Relaxed structures from a DFT study of these cases:
- Pt (Fm-3m)
- pseudomorphic Pt on bare TiN(100)

They can include metastable forms and reference structures, such as a clean host or a free molecule. Learned potentials proposed many of the starting structures, and made any amorphous part.

Whole layers (N8PtTi8, net moment 0.6 μB), relaxed in r2SCAN+rVV10 with the first 4 atoms held:
17
Lattice="2.4854 -1.6569 0 1.6569 2.4854 0 0 0 36.8" pbc="T T F"
Ti 0 0 2
N 2.071 0.414 2
N 0 0 4.112
Ti 2.071 0.414 4.112
Ti 0 0 6.243
N 2.071 0.414 6.226
N 0 0 8.344
Ti 2.071 0.414 8.343
Ti 2.485 -1.657 10.46
N 2.071 0.414 10.458
N 2.485 -1.657 12.567
Ti 2.071 0.414 12.566
Ti 2.485 -1.657 14.642
N 2.071 0.415 14.738
N 2.485 -1.657 16.718
Ti 2.071 0.415 16.897
Pt 2.485 -1.656 18.791

Whole layers (N8PtTi8), relaxed in r2SCAN+rVV10 with the first 4 atoms held:
17
Lattice="2.4854 -1.6569 0 1.6569 2.4854 0 0 0 36.8" pbc="T T F"
Ti 0 0 2
N 2.071 0.414 2
N 0 0 4.112
Ti 2.071 0.414 4.112
Ti 0 0 6.238
N 2.071 0.414 6.227
N 2.485 -1.657 8.341
Ti 2.071 0.414 8.343
Ti 2.485 -1.657 10.466
N 2.071 0.415 10.453
N 2.485 -1.657 12.573
Ti 2.071 0.415 12.567
Ti 2.485 -1.657 14.708
N 2.071 0.415 14.711
N 2.485 -1.657 16.738
Ti 2.07 0.415 17.048
Pt 2.071 0.414 19.351

Whole layers (N8PtTi8), relaxed in r2SCAN+rVV10 with the first 4 atoms held:
17
Lattice="2.4854 -1.6569 0 1.6569 2.4854 0 0 0 36.8" pbc="T T F"
Ti 0 0 2
N 2.071 0.414 2
N 0 0 4.112
Ti 2.071 0.414 4.112
Ti 0 0 6.233
N 2.071 0.414 6.228
N 0 0 8.338
Ti 2.071 0.414 8.345
N 2.071 0.414 10.45
Ti 0 0 10.467
N 0 0 12.578
Ti 2.071 0.414 12.556
Ti 0 0 14.728
N 2.071 0.414 14.717
N 0 0 16.704
Ti 2.071 0.414 17.134
Pt 1.243 -0.828 19.227

Whole layers (N8PtTi8), relaxed in PBEsol with the first 4 atoms held:
17
Lattice="2.4854 -1.6569 0 1.6569 2.4854 0 0 0 36.8" pbc="T T F"
Ti 0 0 2
N 2.071 0.414 2
N 0 0 4.112
Ti 2.071 0.414 4.112
Ti 0.001 0 6.219
N 2.072 0.414 6.209
N 0.001 -0.001 8.308
Ti 2.072 0.414 8.311
Ti 0.001 -0.001 10.416
N 2.072 0.413 10.406
N 0.002 -0.001 12.507
Ti 2.073 0.413 12.507
Ti 0.002 -0.002 14.62
N 2.073 0.413 14.639
N 0.003 -0.002 16.649
Ti 2.074 0.412 16.911
Pt 2.08 0.408 19.226

Whole layers (N8PtTi8), relaxed in rev-vdW-DF2 with the first 4 atoms held:
17
Lattice="2.4854 -1.6569 0 1.6569 2.4854 0 0 0 36.8" pbc="T T F"
Ti 0 0 2
N 2.071 0.414 2
N 0 0 4.112
Ti 2.071 0.414 4.112
Ti 0.001 0 6.243
N 2.072 0.414 6.231
N 0.002 0 8.35
Ti 2.073 0.414 8.352
Ti 0.002 0 10.477
N 2.073 0.414 10.467
N 0.003 0 12.586
Ti 2.074 0.414 12.588
Ti 0.003 0 14.72
N 2.074 0.414 14.736
N 0.003 0 16.766
Ti 2.074 0.414 17.046
Pt 2.072 0.415 19.378

Whole layers (N8PtTi8), relaxed in RPBE with the first 4 atoms held:
17
Lattice="2.4854 -1.6569 0 1.6569 2.4854 0 0 0 36.8" pbc="T T F"
Ti 0 0 2
N 2.071 0.414 2
N 0 0 4.112
Ti 2.071 0.414 4.112
Ti 0.001 -0.001 6.287
N 2.072 0.414 6.268
N 0.002 -0.001 8.422
Ti 2.073 0.413 8.422
Ti 0.003 -0.002 10.581
N 2.074 0.413 10.572
N 0.003 -0.002 12.723
Ti 2.074 0.412 12.73
Ti 0.004 -0.002 14.899
N 2.075 0.412 14.903
N 0.004 -0.002 16.977
Ti 2.075 0.412 17.303
Pt 2.074 0.412 19.654

Whole layers (N8Pt2Ti8), relaxed in r2SCAN+rVV10 with the first 4 atoms held:
18
Lattice="2.4854 -1.6569 0 1.6569 2.4854 0 0 0 36.8" pbc="T T F"
Ti 0 0 2
N 2.071 0.414 2
N 0 0 4.112
Ti 2.071 0.414 4.112
Ti 0 0 6.236
N 2.071 0.414 6.228
N 0 0 8.34
Ti 2.071 0.415 8.345
Ti 0 0 10.466
N 2.071 0.415 10.452
N 0 0.001 12.576
Ti 2.071 0.415 12.563
Ti 0 0.001 14.718
N 2.072 0.415 14.712
N 0.001 0 16.733
Ti 2.071 0.416 17.044
Pt 2.074 0.41 19.411
Pt 1.659 2.481 21.11

Whole layers (N8Pt2Ti8), relaxed in r2SCAN+rVV10 with the first 4 atoms held:
18
Lattice="2.4854 -1.6569 0 1.6569 2.4854 0 0 0 36.8" pbc="T T F"
Ti 0 0 2
N 2.071 0.414 2
N 0 0 4.112
Ti 2.071 0.414 4.112
Ti 0.001 0.001 6.237
N 2.072 0.416 6.226
N 0.002 0.003 8.34
Ti 2.073 0.417 8.341
Ti 0.002 0.004 10.459
N 2.073 0.418 10.451
N 2.488 -1.652 12.566
Ti 2.074 0.419 12.552
Ti 2.489 -1.651 14.639
N 2.074 0.42 14.722
N 2.489 -1.651 16.715
Ti 2.075 0.42 16.86
Pt 0.004 0.006 18.755
Pt 2.075 0.42 20.544

Whole layers (N8Pt2Ti8), relaxed in PBEsol with the first 4 atoms held:
18
Lattice="2.4854 -1.6569 0 1.6569 2.4854 0 0 0 36.8" pbc="T T F"
Ti 0 0 2
N 2.071 0.414 2
N 0 0 4.112
Ti 2.071 0.414 4.112
Ti 0 0 6.217
N 2.071 0.414 6.209
N 0 0 8.306
Ti 2.071 0.414 8.309
Ti 0 0 10.409
N 2.071 0.414 10.404
N 0 0 12.502
Ti 2.071 0.414 12.491
Ti 0 0 14.561
N 2.071 0.414 14.64
N 1.657 2.485 16.634
Ti 2.071 0.414 16.736
Pt 0 0 18.651
Pt 2.071 0.414 20.414

Whole layers (N8Pt2Ti8), relaxed in rev-vdW-DF2 with the first 4 atoms held:
18
Lattice="2.4854 -1.6569 0 1.6569 2.4854 0 0 0 36.8" pbc="T T F"
Ti 0 0 2
N 2.071 0.414 2
N 0 0 4.112
Ti 2.071 0.414 4.112
Ti 0 0.001 6.243
N 2.071 0.415 6.231
N 0.001 0.001 8.349
Ti 2.072 0.416 8.35
Ti 2.486 -1.655 10.471
N 2.072 0.416 10.466
N 2.487 -1.655 12.582
Ti 2.072 0.417 12.574
Ti 2.487 -1.654 14.658
N 2.072 0.417 14.744
N 2.487 -1.654 16.752
Ti 2.073 0.417 16.871
Pt 2.486 -1.655 18.803
Pt 2.072 0.416 20.623

Whole layers (N8Pt2Ti8), relaxed in RPBE with the first 4 atoms held:
18
Lattice="2.4854 -1.6569 0 1.6569 2.4854 0 0 0 36.8" pbc="T T F"
Ti 0 0 2
N 2.071 0.414 2
N 0 0 4.112
Ti 2.071 0.414 4.112
Ti 0 0 6.287
N 2.071 0.414 6.268
N 0 0 8.42
Ti 2.071 0.414 8.419
Ti 0 0 10.571
N 2.071 0.414 10.571
N 0 0 12.714
Ti 2.071 0.414 12.713
Ti 1.657 2.485 14.819
N 2.071 0.414 14.916
N 1.656 2.485 16.959
Ti 2.071 0.414 17.084
Pt 0 0 19.044
Pt 2.071 0.414 20.916

Whole layers (N8Pt3Ti8, net moment 0.8 μB), relaxed in r2SCAN+rVV10 with the first 4 atoms held:
19
Lattice="2.4854 -1.6569 0 1.6569 2.4854 0 0 0 36.8" pbc="T T F"
Ti 0 0 2
N 2.071 0.414 2
N 0 0 4.112
Ti 2.071 0.414 4.112
Ti 0 0 6.239
N 2.071 0.414 6.227
Ti 2.071 0.414 8.343
N 1.657 2.485 8.341
N 2.071 0.414 10.454
Ti 1.657 2.485 10.459
Ti 2.071 0.413 12.557
N 1.657 2.484 12.566
Ti 1.657 2.484 14.643
N 2.071 0.413 14.727
N 1.657 2.484 16.719
Ti 2.071 0.413 16.855
Pt 1.657 2.484 18.786
Pt 2.072 0.412 20.652
Pt 1.657 2.483 22.293

Whole layers (N8Pt3Ti8), relaxed in r2SCAN+rVV10 with the first 4 atoms held:
19
Lattice="2.4854 -1.6569 0 1.6569 2.4854 0 0 0 36.8" pbc="T T F"
Ti 0 0 2
N 2.071 0.414 2
N 0 0 4.112
Ti 2.071 0.414 4.112
Ti 0 0 6.237
N 2.071 0.414 6.228
N 0.001 0 8.34
Ti 2.072 0.414 8.346
Ti 0.001 0 10.463
N 2.072 0.414 10.454
N 0.001 0 12.573
Ti 2.072 0.414 12.565
Ti 0.001 0 14.711
N 2.072 0.414 14.713
N 0.002 0 16.737
Ti 2.072 0.414 17.009
Pt 2.075 0.416 19.406
Pt 0.005 0.002 21.112
Pt 2.076 0.416 22.79

Whole layers (N8Pt3Ti8), relaxed in PBEsol with the first 4 atoms held:
19
Lattice="2.4854 -1.6569 0 1.6569 2.4854 0 0 0 36.8" pbc="T T F"
Ti 0 0 2
N 2.071 0.414 2
N 0 0 4.112
Ti 2.071 0.414 4.112
Ti 0 0 6.218
N 2.071 0.415 6.209
N 2.485 -1.656 8.306
Ti 2.071 0.415 8.312
Ti 2.485 -1.656 10.408
N 2.071 0.415 10.407
N 2.485 -1.656 12.502
Ti 2.071 0.415 12.493
Ti 2.485 -1.656 14.565
N 2.071 0.416 14.642
N 2.485 -1.656 16.638
Ti 2.071 0.416 16.728
Pt 2.485 -1.655 18.678
Pt 2.071 0.416 20.516
Pt 2.485 -1.656 22.143

Whole layers (N8Pt3Ti8), relaxed in rev-vdW-DF2 with the first 4 atoms held:
19
Lattice="2.4854 -1.6569 0 1.6569 2.4854 0 0 0 36.8" pbc="T T F"
Ti 0 0 2
N 2.071 0.414 2
N 0 0 4.112
Ti 2.071 0.414 4.112
Ti 2.485 -1.657 6.242
N 2.071 0.415 6.23
N 2.485 -1.656 8.346
Ti 2.071 0.415 8.35
Ti 2.485 -1.656 10.465
N 2.071 0.415 10.464
N 2.485 -1.656 12.577
Ti 2.071 0.416 12.571
Ti 2.485 -1.655 14.656
N 2.071 0.416 14.741
N 2.485 -1.655 16.749
Ti 2.071 0.416 16.856
Pt 2.485 -1.656 18.823
Pt 2.071 0.414 20.708
Pt 0 0 22.398

Whole layers (N8Pt3Ti8), relaxed in RPBE with the first 4 atoms held:
19
Lattice="2.4854 -1.6569 0 1.6569 2.4854 0 0 0 36.8" pbc="T T F"
Ti 0 0 2
N 2.071 0.414 2
N 0 0 4.112
Ti 2.071 0.414 4.112
Ti 0 0 6.287
N 2.071 0.415 6.269
N 2.485 -1.656 8.42
Ti 2.071 0.415 8.422
Ti 2.485 -1.656 10.569
N 2.071 0.415 10.573
N 2.485 -1.656 12.715
Ti 2.071 0.415 12.716
Ti 2.485 -1.656 14.824
N 2.071 0.415 14.918
N 2.485 -1.656 16.962
Ti 2.071 0.415 17.075
Pt 2.485 -1.655 19.072
Pt 2.071 0.416 21.01
Pt 2.485 -1.655 22.751
